Relaxed structures: La2AgSi3

In La2AgSi3, every Ag atom was replaced by Cu or Au. Each began in the structure of La2AgSi3, and the atoms and the lattice relaxed within its symmetry.

La2AgSi3 (P-6m2), relaxed in MS1 (VASP):
{"group": "P-6m2", "cell": {"a": 4.229, "c": 8.706}, "sites": [["Ag", "1a", 0, 0, 0], ["La", "2i", "2/3", "1/3", 0.2543], ["Si", "1b", 0, 0, 0.5], ["Si", "1c", "1/3", "2/3", 0], ["Si", "1d", "1/3", "2/3", 0.5]]}

La2AgSi3 (P-6m2), relaxed in optB88-vdW (SIESTA):
{"group": "P-6m2", "cell": {"a": 4.319, "c": 8.613}, "sites": [["Ag", "1a", 0, 0, 0], ["La", "2i", "2/3", "1/3", 0.2514], ["Si", "1b", 0, 0, 0.5], ["Si", "1c", "1/3", "2/3", 0], ["Si", "1d", "1/3", "2/3", 0.5]]}

La2CuSi3 (P-6m2), relaxed in r2SCAN (our DFT code):
{"group": "P-6m2", "cell": {"a": 4.134, "c": 8.705}, "sites": [["Cu", "1a", 0, 0, 0], ["La", "2i", "2/3", "1/3", 0.2461], ["Si", "1b", 0, 0, 0.5], ["Si", "1c", "1/3", "2/3", 0], ["Si", "1d", "1/3", "2/3", 0.5]]}

La2CuSi3 (P-6m2), relaxed in optB88-vdW (SIESTA):
{"group": "P-6m2", "cell": {"a": 4.186, "c": 8.603}, "sites": [["Cu", "1a", 0, 0, 0], ["La", "2i", "2/3", "1/3", 0.2444], ["Si", "1b", 0, 0, 0.5], ["Si", "1c", "1/3", "2/3", 0], ["Si", "1d", "1/3", "2/3", 0.5]]}

La2AuSi3 (P-6m2), relaxed in PBEsol (our DFT code):
{"group": "P-6m2", "cell": {"a": 4.198, "c": 8.599}, "sites": [["Au", "1a", 0, 0, 0], ["La", "2i", "2/3", "1/3", 0.2549], ["Si", "1b", 0, 0, 0.5], ["Si", "1c", "1/3", "2/3", 0], ["Si", "1d", "1/3", "2/3", 0.5]]}

La2AuSi3 (P-6m2), relaxed in MS1 (VASP):
{"group": "P-6m2", "cell": {"a": 4.199, "c": 8.762}, "sites": [["Au", "1a", 0, 0, 0], ["La", "2i", "2/3", "1/3", 0.2538], ["Si", "1b", 0, 0, 0.5], ["Si", "1c", "1/3", "2/3", 0], ["Si", "1d", "1/3", "2/3", 0.5]]}

La2AuSi3 (P-6m2), relaxed in optB88-vdW (SIESTA):
{"group": "P-6m2", "cell": {"a": 4.299, "c": 8.656}, "sites": [["Au", "1a", 0, 0, 0], ["La", "2i", "2/3", "1/3", 0.2517], ["Si", "1b", 0, 0, 0.5], ["Si", "1c", "1/3", "2/3", 0], ["Si", "1d", "1/3", "2/3", 0.5]]}

La2CuSi3 (P-6m2), held on the lattice of La2AgSi3, relaxed in r2SCAN (our DFT code):
{"group": "P-6m2", "cell": {"a": 4.26, "c": 8.702}, "sites": [["Cu", "1a", 0, 0, 0], ["La", "2i", "2/3", "1/3", 0.2445], ["Si", "1b", 0, 0, 0.5], ["Si", "1c", "1/3", "2/3", 0], ["Si", "1d", "1/3", "2/3", 0.5]]}

La2CuSi3 (P-6m2), held on the lattice of La2AgSi3, relaxed in PBEsol (our DFT code):
{"group": "P-6m2", "cell": {"a": 4.221, "c": 8.534}, "sites": [["Cu", "1a", 0, 0, 0], ["La", "2i", "2/3", "1/3", 0.2453], ["Si", "1b", 0, 0, 0.5], ["Si", "1c", "1/3", "2/3", 0], ["Si", "1d", "1/3", "2/3", 0.5]]}

La2CuSi3 (P-6m2), held on the lattice of La2AgSi3, relaxed in optB88-vdW (SIESTA):
{"group": "P-6m2", "cell": {"a": 4.319, "c": 8.612}, "sites": [["Cu", "1a", 0, 0, 0], ["La", "2i", "2/3", "1/3", 0.2429], ["Si", "1b", 0, 0, 0.5], ["Si", "1c", "1/3", "2/3", 0], ["Si", "1d", "1/3", "2/3", 0.5]]}
